Relaxed surfaces of ClSc2C2Nb2Al (P-6m2)

Miller indices refer to the conventional cell with roughly a = 3.2 Å, c = 13.3 Å. A slab's termination, or an adsorbate's site, needn't be the most stable one. Unless it was free, the lattice is the bulk crystal's, which may come from another functional.

A (21-31) slab (10 Al, 20 C, 10 Cl, 20 Nb and 20 Sc atoms), relaxed in r2SCAN with the first 30 atoms held:
80
Lattice="8.5415 0 0 3.0505 13.2153 0 0 0 25.3548" pbc="T T F"
Cl 4.881 12.793 10.707
Sc 6.711 10.771 10.898
Nb 1.83 3.966 11.059
Sc 3.661 1.543 11.218
C 8.541 9.567 11.155
Nb 10.372 8.32 11.408
Al 3.661 6.115 11.585
C 5.491 2.69 11.663
Cl 10.372 12.708 11.76
Sc 3.661 10.687 11.951
Nb 7.321 3.881 12.112
C 5.491 9.483 12.208
Sc 0.61 1.459 12.271
Nb 7.321 8.236 12.462
Al 9.152 6.03 12.638
C 2.44 2.606 12.717
Cl 7.321 12.624 12.814
Sc 9.152 10.602 13.005
Nb 4.271 3.797 13.166
Sc 6.101 1.374 13.325
C 2.44 9.398 13.262
Nb 4.271 8.151 13.515
Al 6.101 5.946 13.691
C 7.931 2.521 13.77
Cl 4.271 12.539 13.867
Sc 6.101 10.518 14.058
Nb 1.22 3.712 14.219
C 7.931 9.314 14.315
Sc 3.051 1.29 14.378
Nb 9.762 8.067 14.568
Cl 5.472 11.824 6.459
Sc 7.37 10.637 7.623
Sc 4.318 2.68 7.665
C 9.266 3.586 7.68
C 9.116 9.422 8.074
Nb 2.298 4.612 8.325
Cl 11.143 12.889 8.33
Sc 4.275 10.611 8.458
C 6.107 3.024 8.621
Nb 2.197 8.232 8.565
Al 4.375 6.374 8.661
Sc 1.189 1.866 8.882
Nb 7.811 4.14 8.993
C 6.128 9.683 9.043
Cl 7.912 12.726 9.277
C 3.077 2.903 9.486
Nb 7.857 8.435 9.478
Sc 9.796 10.795 9.694
Al 9.403 6.245 9.884
Sc 6.69 1.573 10.048
C 3.076 9.625 10.028
Nb 4.894 4.034 10.119
Nb 4.889 8.442 10.392
C 8.516 2.739 10.539
Al 6.594 6.193 10.602
Al 2.992 5.857 14.55
C 4.895 2.405 14.865
Cl 9.786 12.481 15.124
Nb 6.705 3.603 15.218
Sc 3.047 10.44 15.238
C 4.886 9.253 15.449
Sc 8.551 1.182 15.509
Al 8.405 5.778 15.631
Nb 6.727 8.008 15.607
C 1.813 2.365 15.871
Nb 3.6 3.622 16.119
Sc 8.567 10.349 16.206
Cl 6.817 12.388 16.323
Nb 3.567 7.817 16.403
Al 5.383 5.725 16.492
C 10.392 9.098 16.516
Sc 5.487 1.459 16.791
C 7.403 2.43 16.852
Nb 9.047 3.601 17.113
Nb 9.076 7.742 17.392
C 7.432 8.994 17.397
Sc 5.515 9.914 17.439
Al 2.338 5.643 17.544
Cl 3.822 12.33 17.47
Sc 2.304 1.483 17.727
